Relaxed structures: Mn2Rh3Sb

Films of Mn2Rh3Sb were cut with (10-10) or (11-20) faces. Each has the bulk's composition, and bare surfaces. Indices refer to the conventional cell of the ordered crystal (P-3m1). The in-plane lattice was held at the bulk's, and all atoms relaxed.

The (10-10) surface of Mn2Rh3Sb (P-3m1), 11.3 Å film, spin-polarized, relaxed in PBEsol:
18
Lattice="4.3409 0 0 0 5.3587 0 0 0 23.0248" pbc="T T F"
Mn 0 0.932 6.579
Rh 0 3.756 6.781
Sb 2.17 2.721 7.6
Rh 2.17 0.1 7.823
Rh 0 1.771 9.059
Mn 0 4.542 9.051
Rh 2.17 3.57 10.225
Mn 2.17 0.845 10.262
Rh 0 0 11.512
Sb 0 2.679 11.512
Rh 2.17 1.788 12.8
Mn 2.17 4.514 12.763
Mn 0 0.817 13.973
Rh 0 3.587 13.966
Rh 2.17 5.259 15.202
Sb 2.17 2.637 15.425
Rh 0 1.603 16.244
Mn 0 4.427 16.446

The (10-10) surface of Mn2Rh3Sb (P-3m1), 11.3 Å film, spin-polarized, relaxed in r2SCAN:
18
Lattice="4.3846 0 0 0 5.4002 0 0 0 23.0248" pbc="T T F"
Mn 0 0.907 6.498
Rh 0 3.715 6.719
Sb 2.192 2.744 7.583
Rh 2.192 0.093 7.755
Rh 0 1.809 9.028
Mn 0 4.587 9.023
Mn 2.192 0.842 10.241
Rh 2.192 3.577 10.219
Rh 0 0 11.512
Sb 0 2.7 11.512
Rh 2.192 1.823 12.806
Mn 2.192 4.558 12.784
Mn 0 0.814 14.002
Rh 0 3.591 13.997
Rh 2.192 5.307 15.27
Sb 2.192 2.656 15.442
Rh 0 1.685 16.306
Mn 0 4.494 16.527

The (11-20) surface of Mn2Rh3Sb (P-3m1), 8.7 Å film, spin-polarized, relaxed in PBEsol:
24
Lattice="5.3587 0 0 0 7.5186 0 0 0 19.5113" pbc="T T F"
Sb 2.679 3.759 6.299
Mn 4.481 1.236 6.466
Mn 0.877 6.283 6.466
Rh 1.714 1.3 6.683
Rh 0 3.759 6.683
Rh 3.645 6.218 6.683
Rh 0 0 8.672
Sb 2.679 0 8.682
Mn 0.831 2.51 8.695
Rh 3.585 2.532 8.67
Rh 1.774 4.987 8.67
Mn 4.528 5.008 8.695
Rh 1.774 1.228 10.841
Mn 4.528 1.249 10.816
Rh 0 3.759 10.839
Sb 2.679 3.759 10.829
Mn 0.831 6.27 10.816
Rh 3.585 6.291 10.841
Rh 0 0 12.829
Rh 3.645 2.459 12.828
Rh 1.714 5.06 12.828
Mn 0.877 2.523 13.045
Mn 4.481 4.995 13.045
Sb 2.679 0 13.213

The (11-20) surface of Mn2Rh3Sb (P-3m1), 8.7 Å film, spin-polarized, relaxed in r2SCAN:
24
Lattice="5.4002 0 0 0 7.5944 0 0 0 19.5113" pbc="T T F"
Sb 2.7 3.797 6.285
Mn 4.527 1.25 6.411
Mn 0.873 6.344 6.411
Rh 1.766 1.31 6.648
Rh 0 3.797 6.618
Rh 3.634 6.284 6.648
Rh 0 0 8.645
Sb 2.7 0 8.671
Mn 0.827 2.541 8.687
Rh 3.59 2.558 8.66
Rh 1.81 5.036 8.66
Mn 4.573 5.054 8.687
Mn 4.573 1.256 10.824
Sb 2.7 3.797 10.841
Mn 0.827 6.338 10.824
Rh 1.81 1.239 10.852
Rh 0 3.797 10.867
Rh 3.59 6.355 10.852
Rh 0 0 12.894
Rh 3.634 2.487 12.863
Rh 1.766 5.108 12.863
Mn 0.873 2.547 13.1
Mn 4.527 5.047 13.1
Sb 2.7 0 13.227
